Relaxed structures: F-43m InAs(100) on Pnma Sb2Se3(100)

8 cells of InAs(100) on 3 of Sb2Se3(100), with [001] along [001]; the film is strained by −1.7% and −4.4% in the plane and +3.6% along its normal. The learned potential PET-MAD placed the film on the substrate, for up to three pairs of terminations. DFT then relaxed up to 6 Å on each side of the interface, with the rest of the substrate held and the rest of the film rigid, and the same atoms of each slab alone.

The interface (64 As, 64 In, 48 Sb and 72 Se atoms), relaxed in r2SCAN+rVV10:
248
Lattice="0 11.6356 0 -11.9745 0 0 0 0 61.44" pbc="T T F"
Se -10.981 2.22 6.669
Se -6.989 2.22 6.669
Se -2.998 2.22 6.669
Sb -8.989 0.526 7.541
Sb -4.997 0.526 7.541
Sb -1.006 0.526 7.541
Se -8.986 5.281 7.486
Se -4.995 5.281 7.486
Se -1.004 5.281 7.486
Sb -10.982 4.043 8.73
Sb -6.991 4.043 8.73
Sb -2.999 4.043 8.73
Se -10.977 10.084 8.665
Se -6.986 10.084 8.665
Se -2.994 10.084 8.665
Sb -8.986 7.879 9.647
Sb -4.995 7.879 9.647
Sb -1.004 7.879 9.647
Se -8.983 1.492 9.919
Se -4.991 1.492 9.919
Se -1 1.492 9.919
Se -10.981 6.416 10.75
Se -6.989 6.416 10.75
Se -2.998 6.416 10.75
Sb -10.982 11.212 10.993
Sb -6.99 11.212 10.993
Sb -2.999 11.212 10.993
Se -8.981 9.385 11.818
Se -4.989 9.385 11.818
Se -0.998 9.385 11.818
Se -10.977 3.567 12.773
Se -6.985 3.567 12.773
Se -2.994 3.567 12.773
Sb -8.981 5.378 13.552
Sb -4.989 5.378 13.552
Sb -0.998 5.378 13.552
Se -8.981 0.633 13.764
Se -4.989 0.633 13.764
Se -0.998 0.633 13.764
Se -10.977 7.304 14.654
Se -6.985 7.304 14.654
Se -2.994 7.304 14.654
Sb -10.977 1.996 14.934
Sb -6.985 1.996 14.934
Sb -2.994 1.996 14.934
Sb -8.981 9.64 15.653
Sb -4.989 9.64 15.653
Sb -0.998 9.64 15.653
Se -8.981 4.331 15.934
Se -4.989 4.331 15.934
Se -0.998 4.331 15.934
Se -10.977 11.002 16.823
Se -6.985 11.002 16.823
Se -2.994 11.002 16.823
Sb -10.977 6.258 17.036
Sb -6.985 6.258 17.036
Sb -2.994 6.258 17.036
Se -8.981 8.068 17.815
Se -4.989 8.068 17.815
Se -0.998 8.068 17.815
Se -10.977 2.251 18.769
Se -6.985 2.251 18.769
Se -2.994 2.251 18.769
Sb -8.981 0.44 19.549
Sb -4.989 0.44 19.549
Sb -0.998 0.44 19.549
Se -8.981 5.184 19.761
Se -4.989 5.184 19.761
Se -0.998 5.184 19.761
Se -10.977 10.149 20.65
Se -6.985 10.149 20.65
Se -2.994 10.149 20.65
Sb -10.977 3.822 20.931
Sb -6.985 3.822 20.931
Sb -2.994 3.822 20.931
Sb -8.981 7.814 21.65
Sb -4.989 7.814 21.65
Sb -0.998 7.814 21.65
Se -8.981 1.487 21.93
Se -4.989 1.487 21.93
Se -0.998 1.487 21.93
Se -10.977 6.451 22.82
Se -6.985 6.451 22.82
Se -2.994 6.451 22.82
Sb -10.977 11.196 23.032
Sb -6.985 11.196 23.032
Sb -2.994 11.196 23.032
Se -8.981 9.385 23.811
Se -4.989 9.385 23.811
Se -0.998 9.385 23.811
Se -10.903 3.606 24.744
Se -7.038 3.575 24.81
Se -3.102 3.625 24.774
Sb -1.046 5.442 25.537
Sb -8.985 5.445 25.599
Sb -5.015 5.431 25.586
Se -1.006 0.792 25.699
Se -5.051 0.692 25.767
Se -8.991 0.59 25.866
Se -2.995 7.244 26.531
Se -11.004 7.329 26.631
Se -7.057 7.359 26.777
Sb -2.989 2.036 26.941
Sb -10.994 2.135 26.894
Sb -7.041 2.051 26.956
Sb -1.03 9.772 27.428
Sb -5.022 9.906 27.527
Sb -8.982 9.786 27.827
Se -0.992 4.254 27.855
Se -9.002 4.393 27.997
Se -5.074 4.366 27.996
Se -2.979 11.081 28.729
Sb -2.933 6.273 29.006
Se -11.121 11.023 28.966
Sb -6.966 6.234 29.101
Sb -11.037 6.403 29.056
Se -6.914 11.014 29.055
Se -4.851 8.061 29.594
Se -1.115 8.19 29.564
Se -9.1 8.086 29.929
In -10.802 9.767 31.67
In -5.09 9.685 31.921
In -10.969 3.89 32.097
In -4.958 3.982 32.081
As -6.688 2.199 32.273
As -0.783 2.171 32.29
As -3.195 5.743 32.348
As -3.282 11.413 32.298
As -9.175 5.607 32.365
As -9.141 11.563 32.37
As -0.549 8.063 32.541
As -6.848 8.001 32.568
In -10.964 0.989 33.988
In -4.936 1.006 33.987
In -7.921 3.86 34
In -1.941 3.927 33.978
In -1.97 9.785 33.981
In -10.846 6.853 34.12
In -4.979 6.9 34.087
In -8.01 9.849 34.063
As -9.475 2.471 35.591
As -3.464 2.501 35.579
As -6.46 5.353 35.602
As -0.457 5.373 35.598
As -3.434 8.332 35.615
As -6.428 11.232 35.616
As -0.472 11.204 35.604
As -9.412 8.346 35.668
In -7.946 1.031 37.178
In -1.959 1.031 37.178
In -10.94 3.94 37.178
In -4.953 3.94 37.178
In -7.946 6.849 37.178
In -1.959 6.849 37.178
In -10.94 9.758 37.178
In -4.953 9.758 37.178
As -6.45 2.485 38.756
As -0.462 2.485 38.756
As -9.443 5.394 38.756
As -3.456 5.394 38.756
As -6.45 8.303 38.756
As -0.462 8.303 38.756
As -9.443 11.212 38.756
As -3.456 11.212 38.756
In -10.94 1.031 40.333
In -4.953 1.031 40.333
In -7.946 3.94 40.333
In -1.959 3.94 40.333
In -10.94 6.849 40.333
In -4.953 6.849 40.333
In -7.946 9.758 40.333
In -1.959 9.758 40.333
As -9.443 2.485 41.91
As -3.456 2.485 41.91
As -6.45 5.394 41.91
As -0.462 5.394 41.91
As -9.443 8.303 41.91
As -3.456 8.303 41.91
As -6.45 11.212 41.91
As -0.462 11.212 41.91
In -7.946 1.031 43.488
In -1.959 1.031 43.488
In -10.94 3.94 43.488
In -4.953 3.94 43.488
In -7.946 6.849 43.488
In -1.959 6.849 43.488
In -10.94 9.758 43.488
In -4.953 9.758 43.488
As -6.45 2.485 45.065
As -0.462 2.485 45.065
As -9.443 5.394 45.065
As -3.456 5.394 45.065
As -6.45 8.303 45.065
As -0.462 8.303 45.065
As -9.443 11.212 45.065
As -3.456 11.212 45.065
In -10.94 1.031 46.642
In -4.953 1.031 46.642
In -7.946 3.94 46.642
In -1.959 3.94 46.642
In -10.94 6.849 46.642
In -4.953 6.849 46.642
In -7.946 9.758 46.642
In -1.959 9.758 46.642
As -9.443 2.485 48.22
As -3.456 2.485 48.22
As -6.45 5.394 48.22
As -0.462 5.394 48.22
As -9.443 8.303 48.22
As -3.456 8.303 48.22
As -6.45 11.212 48.22
As -0.462 11.212 48.22
In -7.946 1.031 49.797
In -1.959 1.031 49.797
In -10.94 3.94 49.797
In -4.953 3.94 49.797
In -7.946 6.849 49.797
In -1.959 6.849 49.797
In -10.94 9.758 49.797
In -4.953 9.758 49.797
As -6.449 2.471 51.362
As -0.462 2.471 51.362
As -9.439 5.405 51.361
As -3.451 5.405 51.361
As -6.449 8.289 51.362
As -0.462 8.289 51.362
As -9.439 11.223 51.361
As -3.451 11.223 51.361
In -7.946 3.936 52.941
In -1.958 3.936 52.941
In -7.946 9.753 52.941
In -1.958 9.753 52.941
In -10.939 1.026 52.97
In -4.952 1.026 52.97
In -10.939 6.844 52.97
In -4.952 6.844 52.97
As -9.719 2.78 54.605
As -3.731 2.78 54.605
As -6.177 5.099 54.606
As -0.19 5.099 54.606
As -9.719 8.598 54.605
As -3.731 8.598 54.605
As -6.177 10.917 54.606
As -0.19 10.917 54.606
In -7.955 1.025 54.776
In -1.967 1.025 54.776
In -7.955 6.843 54.776
In -1.967 6.843 54.776

The strained slab of F-43m InAs(100) alone (64 As and 64 In atoms), relaxed in r2SCAN+rVV10:
128
Lattice="0 11.6356 0 -11.9745 0 0 0 0 35.84" pbc="T T F"
In -10.953 3.943 6.552
In -4.966 3.943 6.553
In -10.953 9.761 6.553
In -4.966 9.761 6.553
As -6.726 2.206 6.799
As -0.739 2.206 6.799
As -9.193 5.679 6.798
As -3.205 5.679 6.799
As -6.726 8.024 6.799
As -0.739 8.024 6.799
As -9.193 11.497 6.799
As -3.205 11.497 6.799
In -7.961 3.942 8.448
In -1.973 3.942 8.448
In -7.961 9.76 8.448
In -1.973 9.76 8.448
In -10.954 1.033 8.475
In -4.967 1.033 8.475
In -10.954 6.851 8.475
In -4.967 6.851 8.475
As -9.457 2.497 10.047
As -3.47 2.497 10.047
As -6.462 5.384 10.047
As -0.475 5.384 10.047
As -9.457 8.315 10.048
As -3.469 8.315 10.048
As -6.462 11.202 10.047
As -0.475 11.202 10.047
In -7.959 1.032 11.615
In -1.972 1.032 11.615
In -10.953 3.94 11.615
In -4.965 3.94 11.615
In -7.959 6.849 11.615
In -1.972 6.849 11.615
In -10.953 9.758 11.615
In -4.965 9.758 11.615
As -6.462 2.486 13.192
As -0.475 2.486 13.192
As -9.456 5.395 13.192
As -3.469 5.395 13.192
As -6.462 8.304 13.192
As -0.475 8.304 13.192
As -9.456 11.213 13.192
As -3.469 11.213 13.192
In -10.953 1.032 14.77
In -4.965 1.032 14.77
In -7.959 3.94 14.77
In -1.972 3.94 14.77
In -10.953 6.849 14.77
In -4.965 6.849 14.77
In -7.959 9.758 14.77
In -1.972 9.758 14.77
As -9.456 2.486 16.347
As -3.469 2.486 16.347
As -6.462 5.395 16.347
As -0.475 5.395 16.347
As -9.456 8.304 16.347
As -3.469 8.304 16.347
As -6.462 11.213 16.347
As -0.475 11.213 16.347
In -7.959 1.032 17.924
In -1.972 1.032 17.924
In -10.953 3.94 17.924
In -4.965 3.94 17.924
In -7.959 6.849 17.924
In -1.972 6.849 17.924
In -10.953 9.758 17.924
In -4.965 9.758 17.924
As -6.462 2.486 19.502
As -0.475 2.486 19.502
As -9.456 5.395 19.502
As -3.469 5.395 19.502
As -6.462 8.304 19.502
As -0.475 8.304 19.502
As -9.456 11.213 19.502
As -3.469 11.213 19.502
In -10.953 1.032 21.079
In -4.965 1.032 21.079
In -7.959 3.94 21.079
In -1.972 3.94 21.079
In -10.953 6.849 21.079
In -4.965 6.849 21.079
In -7.959 9.758 21.079
In -1.972 9.758 21.079
As -9.456 2.486 22.656
As -3.469 2.486 22.656
As -6.462 5.395 22.656
As -0.475 5.395 22.656
As -9.456 8.304 22.656
As -3.469 8.304 22.656
As -6.462 11.213 22.656
As -0.475 11.213 22.656
In -7.959 1.032 24.233
In -1.972 1.032 24.233
In -10.953 3.94 24.233
In -4.965 3.94 24.233
In -7.959 6.849 24.233
In -1.972 6.849 24.233
In -10.953 9.758 24.233
In -4.965 9.758 24.233
As -6.462 2.471 25.799
As -0.475 2.471 25.799
As -9.451 5.405 25.797
As -3.464 5.405 25.797
As -6.462 8.289 25.799
As -0.475 8.289 25.799
As -9.451 11.223 25.797
As -3.464 11.223 25.797
In -10.952 1.027 27.406
In -4.965 1.027 27.406
In -7.958 3.936 27.378
In -1.971 3.936 27.378
In -10.952 6.844 27.406
In -4.965 6.844 27.406
In -7.958 9.754 27.378
In -1.971 9.754 27.378
As -9.731 2.78 29.041
As -3.744 2.78 29.041
As -6.189 5.1 29.042
As -0.202 5.1 29.042
As -9.731 8.598 29.041
As -3.744 8.598 29.041
As -6.189 10.917 29.042
As -0.202 10.917 29.042
In -7.967 1.025 29.212
In -1.98 1.025 29.212
In -7.967 6.843 29.212
In -1.98 6.843 29.212

The interface (64 As, 64 In, 48 Sb and 72 Se atoms), relaxed in r2SCAN+rVV10:
248
Lattice="0 11.6356 0 -11.9745 0 0 0 0 64" pbc="T T F"
Se -10.981 2.22 7.092
Se -6.989 2.22 7.092
Se -2.998 2.22 7.092
Se -8.986 5.281 7.91
Se -4.995 5.281 7.91
Se -1.004 5.281 7.91
Sb -8.989 0.526 7.965
Sb -4.997 0.526 7.965
Sb -1.006 0.526 7.965
Se -10.977 10.084 9.088
Se -6.986 10.084 9.088
Se -2.994 10.084 9.088
Sb -10.982 4.043 9.154
Sb -6.991 4.043 9.154
Sb -2.999 4.043 9.154
Sb -8.986 7.879 10.071
Sb -4.995 7.879 10.071
Sb -1.004 7.879 10.071
Se -8.983 1.492 10.343
Se -4.991 1.492 10.343
Se -1 1.492 10.343
Se -10.981 6.416 11.174
Se -6.989 6.416 11.174
Se -2.998 6.416 11.174
Sb -10.982 11.212 11.417
Sb -6.99 11.212 11.417
Sb -2.999 11.212 11.417
Se -8.981 9.385 12.242
Se -4.989 9.385 12.242
Se -0.998 9.385 12.242
Se -10.977 3.567 13.197
Se -6.985 3.567 13.197
Se -2.994 3.567 13.197
Sb -8.981 5.378 13.976
Sb -4.989 5.378 13.976
Sb -0.998 5.378 13.976
Se -8.981 0.633 14.188
Se -4.989 0.633 14.188
Se -0.998 0.633 14.188
Se -10.977 7.304 15.078
Se -6.985 7.304 15.078
Se -2.994 7.304 15.078
Sb -10.977 1.996 15.358
Sb -6.985 1.996 15.358
Sb -2.994 1.996 15.358
Sb -8.981 9.64 16.077
Sb -4.989 9.64 16.077
Sb -0.998 9.64 16.077
Se -8.981 4.331 16.358
Se -4.989 4.331 16.358
Se -0.998 4.331 16.358
Se -10.977 11.002 17.247
Se -6.985 11.002 17.247
Se -2.994 11.002 17.247
Sb -10.977 6.258 17.459
Sb -6.985 6.258 17.459
Sb -2.994 6.258 17.459
Se -8.981 8.068 18.239
Se -4.989 8.068 18.239
Se -0.998 8.068 18.239
Se -10.977 2.251 19.193
Se -6.985 2.251 19.193
Se -2.994 2.251 19.193
Sb -8.981 0.44 19.972
Sb -4.989 0.44 19.972
Sb -0.998 0.44 19.972
Se -8.981 5.184 20.184
Se -4.989 5.184 20.184
Se -0.998 5.184 20.184
Se -10.977 10.149 21.074
Se -6.985 10.149 21.074
Se -2.994 10.149 21.074
Sb -10.977 3.822 21.355
Sb -6.985 3.822 21.355
Sb -2.994 3.822 21.355
Sb -8.981 7.814 22.074
Sb -4.989 7.814 22.074
Sb -0.998 7.814 22.074
Se -8.981 1.487 22.354
Se -4.989 1.487 22.354
Se -0.998 1.487 22.354
Se -10.977 6.451 23.244
Se -6.985 6.451 23.244
Se -2.994 6.451 23.244
Sb -10.977 11.196 23.456
Sb -6.985 11.196 23.456
Sb -2.994 11.196 23.456
Se -8.981 9.385 24.235
Se -4.989 9.385 24.235
Se -0.998 9.385 24.235
Se -3.11 3.541 25.174
Se -11.102 3.752 25.241
Se -7.025 3.56 25.294
Sb -5.111 5.283 25.927
Sb -9.22 5.708 25.996
Se -9.037 0.632 26.215
Sb -1.046 5.756 26.21
Se -5.122 0.522 26.301
Se -1.005 0.577 26.41
Se -11.062 7.403 26.998
Se -7.024 7.286 27.249
Sb -11.03 2.127 27.328
Se -2.856 7.752 27.252
Sb -7.09 1.929 27.39
Sb -2.836 2.237 27.372
Sb -5.176 9.983 27.9
Se -9.098 4.428 28.298
Sb -9.043 9.688 28.331
Se -1.072 4.201 28.4
Se -4.968 4.376 28.38
Sb -1.363 9.206 28.826
Se -7.051 10.983 29.444
Sb -6.95 6.143 29.588
Se -10.848 11.11 29.625
Se -3.33 11.089 29.578
Sb -10.698 5.889 29.788
Sb -3.137 5.911 29.827
Se -8.938 7.98 30.452
Se -5.073 7.667 30.655
Se -1.283 7.973 31.154
As -9.601 0.366 31.465
As -3.875 4.11 31.599
As -10.059 4.188 31.665
As -4.519 10.714 31.68
In -11.62 1.281 32.947
In -5.551 1.298 32.856
In -7.806 3.157 32.884
In -8.744 9.937 32.921
In -1.843 3.099 32.955
In -4.787 6.125 33.043
In -2.439 9.694 32.979
In -10.86 6.01 33.335
As -6.713 10.894 34.344
As -6.766 5.088 34.424
As -0.694 10.947 34.45
As -9.726 8.03 34.469
As -3.696 7.972 34.523
As -9.678 2.178 34.56
As -3.741 2.152 34.587
As -0.865 4.977 34.582
In -5.301 9.426 36.039
In -8.219 0.637 36.065
In -2.267 0.642 36.085
In -11.216 3.584 36.115
In -5.273 3.642 36.068
In -8.22 6.512 36.073
In -2.266 6.518 36.134
In -11.284 9.43 36.081
As -6.751 2.137 37.659
As -0.764 2.137 37.659
As -9.744 5.046 37.659
As -3.757 5.046 37.659
As -6.751 7.955 37.659
As -0.764 7.955 37.659
As -9.744 10.864 37.659
As -3.757 10.864 37.659
In -11.241 0.683 39.236
In -5.254 0.683 39.236
In -8.248 3.592 39.236
In -2.26 3.592 39.236
In -11.241 6.5 39.236
In -5.254 6.5 39.236
In -8.248 9.409 39.236
In -2.26 9.409 39.236
As -9.744 2.137 40.813
As -3.757 2.137 40.813
As -6.751 5.046 40.813
As -0.764 5.046 40.813
As -9.744 7.955 40.813
As -3.757 7.955 40.813
As -6.751 10.864 40.813
As -0.764 10.864 40.813
In -8.248 0.683 42.391
In -2.26 0.683 42.391
In -11.241 3.592 42.391
In -5.254 3.592 42.391
In -8.248 6.5 42.391
In -2.26 6.5 42.391
In -11.241 9.409 42.391
In -5.254 9.409 42.391
As -6.751 2.137 43.968
As -0.764 2.137 43.968
As -9.744 5.046 43.968
As -3.757 5.046 43.968
As -6.751 7.955 43.968
As -0.764 7.955 43.968
As -9.744 10.864 43.968
As -3.757 10.864 43.968
In -11.241 0.683 45.545
In -5.254 0.683 45.545
In -8.248 3.592 45.545
In -2.26 3.592 45.545
In -11.241 6.5 45.545
In -5.254 6.5 45.545
In -8.248 9.409 45.545
In -2.26 9.409 45.545
As -9.744 2.137 47.123
As -3.757 2.137 47.123
As -6.751 5.046 47.123
As -0.764 5.046 47.123
As -9.744 7.955 47.123
As -3.757 7.955 47.123
As -6.751 10.864 47.123
As -0.764 10.864 47.123
In -8.248 0.683 48.7
In -2.26 0.683 48.7
In -11.241 3.592 48.7
In -5.254 3.592 48.7
In -8.248 6.5 48.7
In -2.26 6.5 48.7
In -11.241 9.409 48.7
In -5.254 9.409 48.7
As -6.751 2.137 50.277
As -0.764 2.137 50.277
As -9.744 5.046 50.277
As -3.757 5.046 50.277
As -6.751 7.955 50.277
As -0.764 7.955 50.277
As -9.744 10.864 50.277
As -3.757 10.864 50.277
In -11.221 0.67 51.845
In -5.234 0.67 51.845
In -8.268 3.603 51.849
In -2.28 3.603 51.849
In -11.221 6.488 51.845
In -5.234 6.488 51.845
In -8.268 9.42 51.849
In -2.28 9.42 51.849
As -6.753 5.05 53.432
As -0.766 5.05 53.432
As -6.753 10.868 53.432
As -0.766 10.868 53.432
As -9.745 2.133 53.461
As -3.758 2.133 53.461
As -9.745 7.951 53.461
As -3.758 7.951 53.461
In -7.912 1.008 54.972
In -1.925 1.008 54.972
In -11.578 3.263 54.958
In -5.591 3.263 54.958
In -7.912 6.826 54.972
In -1.925 6.826 54.972
In -11.578 9.081 54.958
In -5.591 9.081 54.958
As -6.768 2.166 56.909
As -0.78 2.166 56.909
As -6.768 7.983 56.909
As -0.78 7.983 56.909

The strained slab of F-43m InAs(100) alone (64 As and 64 In atoms), relaxed in r2SCAN+rVV10:
128
Lattice="0 11.6356 0 -11.9745 0 0 0 0 40.32" pbc="T T F"
As -9.748 11.599 7.328
As -3.858 4.075 7.356
In -7.945 1.832 8.202
As -5.241 10.889 8.304
In -5.138 1.949 8.439
As -9.968 3.502 8.479
In -11.82 1.121 8.706
In -1.956 3.1 8.968
In -8.79 10.039 9.135
In -4.924 5.497 9.286
In -3.074 9.963 9.495
In -10.536 5.811 9.583
As -6.595 10.78 10.401
As -0.825 10.845 10.442
As -7.079 4.645 10.455
As -0.851 5.03 10.507
As -3.876 7.683 10.484
As -10.082 2.111 10.552
As -9.617 8.011 10.589
As -3.761 2.177 10.72
In -8.2 0.79 12.011
In -2.258 0.648 12.145
In -8.071 6.39 12.119
In -5.227 9.276 12.136
In -11.312 9.398 12.106
In -11.354 3.675 12.201
In -5.322 3.662 12.156
In -2.259 6.495 12.153
As -6.76 2.131 13.709
As -0.773 2.131 13.709
As -9.753 5.04 13.709
As -3.766 5.04 13.709
As -6.76 7.949 13.709
As -0.773 7.949 13.709
As -9.753 10.858 13.709
As -3.766 10.858 13.709
In -11.25 0.676 15.286
In -5.263 0.676 15.286
In -8.257 3.585 15.286
In -2.269 3.585 15.286
In -11.25 6.494 15.286
In -5.263 6.494 15.286
In -8.257 9.403 15.286
In -2.269 9.403 15.286
As -9.753 2.131 16.864
As -3.766 2.131 16.864
As -6.76 5.04 16.864
As -0.773 5.04 16.864
As -9.753 7.949 16.864
As -3.766 7.949 16.864
As -6.76 10.858 16.864
As -0.773 10.858 16.864
In -8.257 0.676 18.441
In -2.269 0.676 18.441
In -11.25 3.585 18.441
In -5.263 3.585 18.441
In -8.257 6.494 18.441
In -2.269 6.494 18.441
In -11.25 9.403 18.441
In -5.263 9.403 18.441
As -6.76 2.131 20.018
As -0.773 2.131 20.018
As -9.753 5.04 20.018
As -3.766 5.04 20.018
As -6.76 7.949 20.018
As -0.773 7.949 20.018
As -9.753 10.858 20.018
As -3.766 10.858 20.018
In -11.25 0.676 21.596
In -5.263 0.676 21.596
In -8.257 3.585 21.596
In -2.269 3.585 21.596
In -11.25 6.494 21.596
In -5.263 6.494 21.596
In -8.257 9.403 21.596
In -2.269 9.403 21.596
As -9.753 2.131 23.173
As -3.766 2.131 23.173
As -6.76 5.04 23.173
As -0.773 5.04 23.173
As -9.753 7.949 23.173
As -3.766 7.949 23.173
As -6.76 10.858 23.173
As -0.773 10.858 23.173
In -8.257 0.676 24.751
In -2.269 0.676 24.751
In -11.25 3.585 24.751
In -5.263 3.585 24.751
In -8.257 6.494 24.751
In -2.269 6.494 24.751
In -11.25 9.403 24.751
In -5.263 9.403 24.751
As -6.76 2.131 26.328
As -0.773 2.131 26.328
As -9.753 5.04 26.328
As -3.766 5.04 26.328
As -6.76 7.949 26.328
As -0.773 7.949 26.328
As -9.753 10.858 26.328
As -3.766 10.858 26.328
In -11.23 0.664 27.896
In -5.243 0.664 27.896
In -8.277 3.596 27.9
In -2.289 3.596 27.9
In -11.23 6.482 27.896
In -5.243 6.482 27.896
In -8.277 9.414 27.9
In -2.289 9.414 27.9
As -9.754 2.127 29.512
As -3.767 2.127 29.512
As -6.762 5.044 29.483
As -0.775 5.044 29.483
As -9.754 7.945 29.512
As -3.767 7.945 29.512
As -6.762 10.862 29.483
As -0.775 10.862 29.483
In -7.921 1.002 31.023
In -1.934 1.002 31.023
In -11.587 3.257 31.008
In -5.6 3.257 31.008
In -7.921 6.82 31.023
In -1.934 6.82 31.023
In -11.587 9.075 31.008
In -5.6 9.075 31.008
As -6.777 2.159 32.959
As -0.789 2.159 32.959
As -6.777 7.977 32.959
As -0.789 7.977 32.959
